Relaxed surfaces of GaZn3Ir2Li2 (Pn-3m)

Miller indices refer to the conventional cell with roughly a = 6.0 Å. A slab's termination, or an adsorbate's site, needn't be the most stable one. Unless it was free, the lattice is the bulk crystal's, which may come from another functional.

A (111) slab (6 Ga, 12 Ir, 12 Li and 18 Zn atoms), relaxed in RPBE with the first 20 atoms held:
48
Lattice="8.6371 0 0 4.3186 7.48 0 0 0 24.8983" pbc="T T F"
Li 0 0 10.686
Li 4.319 0 10.686
Li 2.159 3.74 10.686
Li 6.478 3.74 10.686
Zn 2.159 1.247 11.568
Zn 6.478 1.247 11.568
Zn 4.319 4.987 11.568
Ga 8.637 4.987 11.568
Ir 4.319 2.493 12.449
Ir 8.637 2.493 12.449
Ir 6.478 6.233 12.449
Ir 10.796 6.233 12.449
Ga 0 0 13.331
Zn 4.319 0 13.331
Zn 2.159 3.74 13.331
Zn 6.478 3.74 13.331
Li 2.159 1.247 14.212
Li 6.478 1.247 14.212
Li 4.319 4.987 14.212
Li 8.637 4.987 14.212
Li 4.305 2.501 7.22
Li 6.44 6.255 7.257
Ga 8.548 0.051 8.104
Zn 6.6 3.686 8.102
Zn 10.711 3.789 8.128
Zn 8.745 7.401 8.102
Ir 2.234 1.219 8.883
Ir 4.38 4.936 8.883
Ir 6.442 1.267 8.971
Ir 8.602 5.007 9.054
Zn 8.685 2.46 9.665
Zn 10.849 6.209 9.665
Ga 4.3 2.504 9.865
Zn 6.437 6.257 9.854
Zn 8.67 2.507 15.039
Zn 10.801 6.198 15.039
Zn 6.451 6.249 15.216
Ga 4.277 2.517 15.322
Ir 8.579 0.033 15.925
Ir 6.515 3.711 15.93
Ir 8.68 7.462 15.93
Ir 10.754 3.764 16.025
Zn 2.194 1.161 16.779
Zn 6.418 1.281 16.806
Zn 4.41 5 16.779
Ga 8.511 5.059 16.792
Li 8.663 2.502 17.636
Li 10.802 6.207 17.636

A (111) slab with H added as an adsorbate (6 Ga, 1 H, 12 Ir, 12 Li and 18 Zn atoms), relaxed in RPBE with the first 34 atoms held:
49
Lattice="8.6371 0 0 4.3186 7.48 0 0 0 24.8983" pbc="T T F"
Li 8.663 2.502 6.012
Li 10.802 6.207 6.012
Zn 6.418 1.281 6.843
Zn 2.194 1.161 6.869
Zn 4.41 5 6.869
Ga 8.511 5.059 6.856
Ir 10.754 3.764 7.623
Ir 8.579 0.033 7.723
Ir 6.515 3.711 7.719
Ir 8.68 7.462 7.719
Ga 4.277 2.517 8.326
Zn 6.451 6.249 8.433
Zn 8.67 2.507 8.61
Zn 10.801 6.198 8.61
Li 2.159 1.247 9.436
Li 6.478 1.247 9.436
Li 4.319 4.987 9.436
Li 8.637 4.987 9.436
Ga 0 0 10.318
Zn 4.319 0 10.318
Zn 2.159 3.74 10.318
Zn 6.478 3.74 10.318
Ir 4.319 2.493 11.199
Ir 8.637 2.493 11.199
Ir 6.478 6.233 11.199
Ir 10.796 6.233 11.199
Zn 2.159 1.247 12.081
Zn 6.478 1.247 12.081
Zn 4.319 4.987 12.081
Ga 8.637 4.987 12.081
Li 0 0 12.962
Li 4.319 0 12.962
Li 2.159 3.74 12.962
Li 6.478 3.74 12.962
Ga 4.29 2.493 13.787
Zn 6.441 6.285 13.791
Zn 8.712 2.439 13.98
Zn 10.842 6.203 13.954
Ir 8.589 4.981 14.578
Ir 6.448 1.276 14.663
Ir 4.381 4.938 14.754
Ir 2.238 1.209 14.962
Ga 8.508 0.002 15.526
Zn 10.72 3.836 15.501
Zn 8.813 7.346 15.524
Zn 6.59 3.682 15.558
Li 4.292 2.478 16.416
Li 6.455 6.258 16.384
H 2.451 1.316 16.588

A (111) slab with H added as an adsorbate (6 Ga, 1 H, 12 Ir, 12 Li and 18 Zn atoms), relaxed in RPBE with the first 34 atoms held:
49
Lattice="8.6371 0 0 4.3186 7.48 0 0 0 24.8983" pbc="T T F"
Li 4.305 2.501 5.97
Li 6.44 6.255 6.007
Ga 8.548 0.051 6.854
Zn 6.6 3.686 6.852
Zn 10.711 3.789 6.878
Zn 8.745 7.401 6.852
Ir 2.234 1.219 7.633
Ir 4.38 4.936 7.633
Ir 6.442 1.267 7.721
Ir 8.602 5.007 7.804
Zn 8.685 2.46 8.415
Zn 10.849 6.209 8.415
Ga 4.3 2.504 8.615
Zn 6.437 6.257 8.604
Li 0 0 9.436
Li 4.319 0 9.436
Li 2.159 3.74 9.436
Li 6.478 3.74 9.436
Zn 2.159 1.247 10.318
Zn 6.478 1.247 10.318
Zn 4.319 4.987 10.318
Ga 8.637 4.987 10.318
Ir 4.319 2.493 11.199
Ir 8.637 2.493 11.199
Ir 6.478 6.233 11.199
Ir 10.796 6.233 11.199
Ga 0 0 12.081
Zn 4.319 0 12.081
Zn 2.159 3.74 12.081
Zn 6.478 3.74 12.081
Li 2.159 1.247 12.962
Li 6.478 1.247 12.962
Li 4.319 4.987 12.962
Li 8.637 4.987 12.962
Zn 8.669 2.509 13.788
Zn 10.807 6.202 13.79
Ga 4.294 2.521 14.049
Zn 6.466 6.234 13.958
Ir 8.603 0.026 14.66
Ir 8.68 7.477 14.669
Ir 6.547 3.717 14.818
Ir 10.767 3.768 14.775
Zn 2.204 1.174 15.529
Zn 6.441 1.23 15.536
Zn 4.402 5 15.523
Ga 8.583 5.081 15.518
Li 8.658 2.507 16.387
H 6.269 3.451 16.405
Li 10.841 6.203 16.39

A (111) slab with OH added as an adsorbate (6 Ga, 1 H, 12 Ir, 12 Li, 1 O and 18 Zn atoms), relaxed in RPBE with the first 34 atoms held:
50
Lattice="8.6371 0 0 4.3186 7.48 0 0 0 24.8983" pbc="T T F"
Li 8.663 2.502 6.012
Li 10.802 6.207 6.012
Zn 6.418 1.281 6.843
Zn 2.194 1.161 6.869
Zn 4.41 5 6.869
Ga 8.511 5.059 6.856
Ir 10.754 3.764 7.623
Ir 8.579 0.033 7.723
Ir 6.515 3.711 7.719
Ir 8.68 7.462 7.719
Ga 4.277 2.517 8.326
Zn 6.451 6.249 8.433
Zn 8.67 2.507 8.61
Zn 10.801 6.198 8.61
Li 2.159 1.247 9.436
Li 6.478 1.247 9.436
Li 4.319 4.987 9.436
Li 8.637 4.987 9.436
Ga 0 0 10.318
Zn 4.319 0 10.318
Zn 2.159 3.74 10.318
Zn 6.478 3.74 10.318
Ir 4.319 2.493 11.199
Ir 8.637 2.493 11.199
Ir 6.478 6.233 11.199
Ir 10.796 6.233 11.199
Zn 2.159 1.247 12.081
Zn 6.478 1.247 12.081
Zn 4.319 4.987 12.081
Ga 8.637 4.987 12.081
Li 0 0 12.962
Li 4.319 0 12.962
Li 2.159 3.74 12.962
Li 6.478 3.74 12.962
Ga 4.302 2.502 13.892
Zn 8.668 2.465 13.939
Zn 6.441 6.243 13.872
Zn 10.838 6.224 13.931
Ir 6.437 1.229 14.644
Ir 8.643 5.026 14.568
Ir 2.194 1.223 14.748
Ir 4.321 4.962 14.671
Ga 8.565 0.054 15.528
Zn 6.738 3.612 15.548
Zn 10.725 3.765 15.513
Zn 8.67 7.445 15.564
Li 4.547 3.103 16.835
Li 6.149 5.837 16.762
O 6.044 4.078 17.519
H 6.68 3.722 18.159

A (111) slab with OH added as an adsorbate (6 Ga, 1 H, 12 Ir, 12 Li, 1 O and 18 Zn atoms), relaxed in RPBE with the first 34 atoms held:
50
Lattice="8.6371 0 0 4.3186 7.48 0 0 0 24.8983" pbc="T T F"
Li 4.305 2.501 5.97
Li 6.44 6.255 6.007
Ga 8.548 0.051 6.854
Zn 6.6 3.686 6.852
Zn 10.711 3.789 6.878
Zn 8.745 7.401 6.852
Ir 2.234 1.219 7.633
Ir 4.38 4.936 7.633
Ir 6.442 1.267 7.721
Ir 8.602 5.007 7.804
Zn 8.685 2.46 8.415
Zn 10.849 6.209 8.415
Ga 4.3 2.504 8.615
Zn 6.437 6.257 8.604
Li 0 0 9.436
Li 4.319 0 9.436
Li 2.159 3.74 9.436
Li 6.478 3.74 9.436
Zn 2.159 1.247 10.318
Zn 6.478 1.247 10.318
Zn 4.319 4.987 10.318
Ga 8.637 4.987 10.318
Ir 4.319 2.493 11.199
Ir 8.637 2.493 11.199
Ir 6.478 6.233 11.199
Ir 10.796 6.233 11.199
Ga 0 0 12.081
Zn 4.319 0 12.081
Zn 2.159 3.74 12.081
Zn 6.478 3.74 12.081
Li 2.159 1.247 12.962
Li 6.478 1.247 12.962
Li 4.319 4.987 12.962
Li 8.637 4.987 12.962
Zn 8.661 2.508 13.865
Zn 10.796 6.206 13.866
Zn 6.44 6.255 13.896
Ga 4.287 2.512 14.041
Ir 4.355 0.011 14.654
Ir 8.6 0.022 14.653
Ir 6.487 3.703 14.655
Ir 10.791 3.743 14.665
Zn 2.175 1.184 15.516
Zn 4.38 5.006 15.516
Ga 8.338 5.16 15.537
Zn 6.473 1.249 15.579
Li 8.908 2.914 16.729
Li 10.568 5.779 16.732
O 9.07 4.733 17.463
H 8.451 5.091 18.122

A (111) slab with OH added as an adsorbate (6 Ga, 1 H, 12 Ir, 12 Li, 1 O and 18 Zn atoms), relaxed in RPBE with the first 34 atoms held:
50
Lattice="8.6371 0 0 4.3186 7.48 0 0 0 24.8983" pbc="T T F"
Li 4.305 2.501 5.97
Li 6.44 6.255 6.007
Ga 8.548 0.051 6.854
Zn 6.6 3.686 6.852
Zn 10.711 3.789 6.878
Zn 8.745 7.401 6.852
Ir 2.234 1.219 7.633
Ir 4.38 4.936 7.633
Ir 6.442 1.267 7.721
Ir 8.602 5.007 7.804
Zn 8.685 2.46 8.415
Zn 10.849 6.209 8.415
Ga 4.3 2.504 8.615
Zn 6.437 6.257 8.604
Li 0 0 9.436
Li 4.319 0 9.436
Li 2.159 3.74 9.436
Li 6.478 3.74 9.436
Zn 2.159 1.247 10.318
Zn 6.478 1.247 10.318
Zn 4.319 4.987 10.318
Ga 8.637 4.987 10.318
Ir 4.319 2.493 11.199
Ir 8.637 2.493 11.199
Ir 6.478 6.233 11.199
Ir 10.796 6.233 11.199
Ga 0 0 12.081
Zn 4.319 0 12.081
Zn 2.159 3.74 12.081
Zn 6.478 3.74 12.081
Li 2.159 1.247 12.962
Li 6.478 1.247 12.962
Li 4.319 4.987 12.962
Li 8.637 4.987 12.962
Zn 8.656 2.51 13.87
Zn 6.462 6.242 13.925
Zn 10.791 6.209 13.87
Ga 4.286 2.512 14.013
Ir 8.617 0.012 14.592
Ir 6.5 3.758 14.648
Ir 8.632 7.452 14.648
Ir 10.77 3.755 14.764
Zn 2.178 1.195 15.518
Zn 6.297 1.351 15.535
Zn 4.373 4.997 15.518
Ga 8.587 5.016 15.553
Li 8.423 2.053 16.767
Li 11.07 6.639 16.767
O 7.019 0.934 17.491
H 6.387 1.299 18.131

A (111) slab (6 Ga, 12 Ir, 12 Li and 18 Zn atoms), relaxed in RPBE with the first 34 atoms held:
48
Lattice="8.6371 0 0 4.3186 7.48 0 0 0 24.8983" pbc="T T F"
Li 8.663 2.502 6.012
Li 10.802 6.207 6.012
Zn 6.418 1.281 6.843
Zn 2.194 1.161 6.869
Zn 4.41 5 6.869
Ga 8.511 5.059 6.856
Ir 10.754 3.764 7.623
Ir 8.579 0.033 7.723
Ir 6.515 3.711 7.719
Ir 8.68 7.462 7.719
Ga 4.277 2.517 8.326
Zn 6.451 6.249 8.433
Zn 8.67 2.507 8.61
Zn 10.801 6.198 8.61
Li 2.159 1.247 9.436
Li 6.478 1.247 9.436
Li 4.319 4.987 9.436
Li 8.637 4.987 9.436
Ga 0 0 10.318
Zn 4.319 0 10.318
Zn 2.159 3.74 10.318
Zn 6.478 3.74 10.318
Ir 4.319 2.493 11.199
Ir 8.637 2.493 11.199
Ir 6.478 6.233 11.199
Ir 10.796 6.233 11.199
Zn 2.159 1.247 12.081
Zn 6.478 1.247 12.081
Zn 4.319 4.987 12.081
Ga 8.637 4.987 12.081
Li 0 0 12.962
Li 4.319 0 12.962
Li 2.159 3.74 12.962
Li 6.478 3.74 12.962
Ga 4.298 2.505 13.784
Zn 6.433 6.259 13.787
Zn 8.684 2.458 13.964
Zn 10.851 6.21 13.965
Ir 8.604 5.006 14.592
Ir 6.442 1.267 14.671
Ir 2.231 1.219 14.761
Ir 4.378 4.936 14.761
Ga 8.548 0.052 15.534
Zn 6.6 3.685 15.544
Zn 10.714 3.787 15.518
Zn 8.744 7.402 15.545
Li 4.304 2.503 16.425
Li 6.44 6.254 16.382
